Relaxed structures: Fm-3m PbSe(110) on Fm-3m CaF2(110)

3 cells of PbSe(110) on 4 of CaF2(110), with [1-1-2] along [1-10]; the film is strained by +2.0% and +2.0% in the plane and −1.7% along its normal. The learned potential PET-MAD placed the film on the substrate, for up to three pairs of terminations. DFT then relaxed up to 6 Å on each side of the interface, with the rest of the substrate held and the rest of the film rigid, and the same atoms of each slab alone.

The strained slab of Fm-3m PbSe(110) alone (33 Pb and 33 Se atoms), relaxed in r2SCAN+rVV10:
66
Lattice="7.6747 0 0 0 10.8537 0 0 0 34.56" pbc="T T F"
Se 5.995 0.797 6.672
Pb 3.146 2.814 6.712
Se 0.88 4.414 6.669
Pb 5.707 6.433 6.71
Se 3.44 8.033 6.67
Pb 0.587 10.049 6.711
Se 2.058 0.868 8.595
Pb 7.166 2.684 8.575
Se 4.615 4.485 8.594
Pb 2.05 6.302 8.576
Se 7.175 8.104 8.596
Pb 4.609 9.921 8.578
Se 6.015 0.784 10.954
Pb 3.248 2.743 10.953
Se 0.896 4.4 10.953
Pb 5.805 6.36 10.952
Se 3.457 8.019 10.954
Pb 0.691 9.979 10.953
Se 2.076 0.856 13.01
Pb 7.193 2.665 13.01
Se 4.635 4.474 13.01
Pb 2.076 6.283 13.01
Se 7.193 8.092 13.01
Pb 4.635 9.901 13.01
Se 5.914 0.856 15.146
Pb 3.356 2.665 15.146
Se 0.797 4.474 15.146
Pb 5.914 6.283 15.146
Se 3.356 8.092 15.146
Pb 0.797 9.901 15.146
Se 2.076 0.856 17.283
Pb 7.193 2.665 17.283
Se 4.635 4.474 17.283
Pb 2.076 6.283 17.283
Se 7.193 8.092 17.283
Pb 4.635 9.901 17.283
Se 5.914 0.856 19.419
Pb 3.356 2.665 19.419
Se 0.797 4.474 19.419
Pb 5.914 6.283 19.419
Se 3.356 8.092 19.419
Pb 0.797 9.901 19.419
Se 2.076 0.856 21.556
Pb 7.193 2.665 21.556
Se 4.635 4.474 21.556
Pb 2.076 6.283 21.556
Se 7.193 8.092 21.556
Pb 4.635 9.901 21.556
Se 6.011 0.785 23.608
Pb 3.244 2.746 23.61
Se 0.894 4.404 23.608
Pb 5.802 6.364 23.61
Se 3.452 8.021 23.608
Pb 0.685 9.982 23.61
Se 2.059 0.867 25.966
Pb 7.168 2.684 25.982
Se 4.618 4.485 25.966
Pb 2.051 6.302 25.982
Se 7.176 8.103 25.966
Pb 4.609 9.92 25.982
Se 5.995 0.798 27.891
Pb 3.138 2.821 27.85
Se 0.878 4.415 27.891
Pb 5.696 6.438 27.85
Se 3.436 8.033 27.891
Pb 0.58 10.056 27.85
